Crystal record: FrRb2TaTe4 (I-42m)

The starting structure is a guess, made by putting other elements into another crystal's structure, with its cell estimated from like compounds, by learned potentials and a fit to DFT's volumes.

We optimised the atoms and lattice with plane-wave HSE06 in VASP, keeping the symmetry. For comparison we relaxed it with r2SCAN (VASP) and the machine-learned potential PET-MAD-S 1.6.

Computing times, on virtual CPUs of a shared Intel Xeon server
Method | k-points | One run
HSE06 (VASP) | 2×2×2 | 6.9 min on 4 CPUs
r2SCAN (VASP) | 4×4×4 | 3.8 min on 2 CPUs
LAK (VASP) | 4×4×4 | 9.9 min on 1 CPU
DSH (VASP) | 2×2×2 | 7.4 min on 2 CPUs
PET-MAD-S 1.6 | n/a | under 1 s on 1 CPU
One run is the wall time to compute the 8-atom cell from scratch, at fixed geometry with those k-points, plus any analysis of its bands, orbitals and charges, which differs between methods. One run of DSH (VASP) leaves out the run for its permittivity. Semilocal runs correct the energies, forces and stresses of HSE06 (VASP) for a coarse k-mesh, and a single run's time leaves them out.

Spin-orbit coupling is left out of the properties listed below, though the crystal holds Te. The HSE06 k-mesh is coarse, which can put its gap about 0.05 eV off.

The crystal is tetragonal (I-42m). Its primitive cell in POSCAR format:
FrRb2TaTe4
1.0
-4.459 4.459 4.7275
4.459 -4.459 4.7275
4.459 4.459 -4.7275
Rb Te Ta Fr
2 4 1 1
Direct
0.5 0 0.5
0 0.5 0.5
0.5101 0.5101 0.3388
0.4899 0.8288 0
0.1712 0.1712 0.6612
0.8288 0.4899 0
0.5 0.5 0
0 0 0

Fr has 4 Te at 3.87 Å; Rb has 4 Te at 3.64 Å; Ta has 4 Te at 2.61 Å.

Property | HSE06 | r2SCAN | PET-MAD-S 1.6
Band gap (eV) | 2.10 | 1.65 | n/a
Formation energy (eV/atom) | −0.890 | −0.967 | −0.970
Volume per atom (Å³) | 47.00 | 46.39 | 45.94
Harmonic-mean electron mass (m_e) | 0.779 | 0.810 | n/a
Harmonic-mean hole mass (m_e) | 0.92 | 0.92 | n/a

In HSE06 the gap is direct; the valence edge is mainly Te p; the conduction edge is mainly Ta d. SOGGA11 in the program VASP disagrees on the harmonic-mean hole mass, giving 1.97 m_e. The hybrid DSH in the program VASP disagrees on the band gap, giving 2.79 eV.

At 0 K, PET-MAD-S 1.6 finds almost no stiffness against one strain.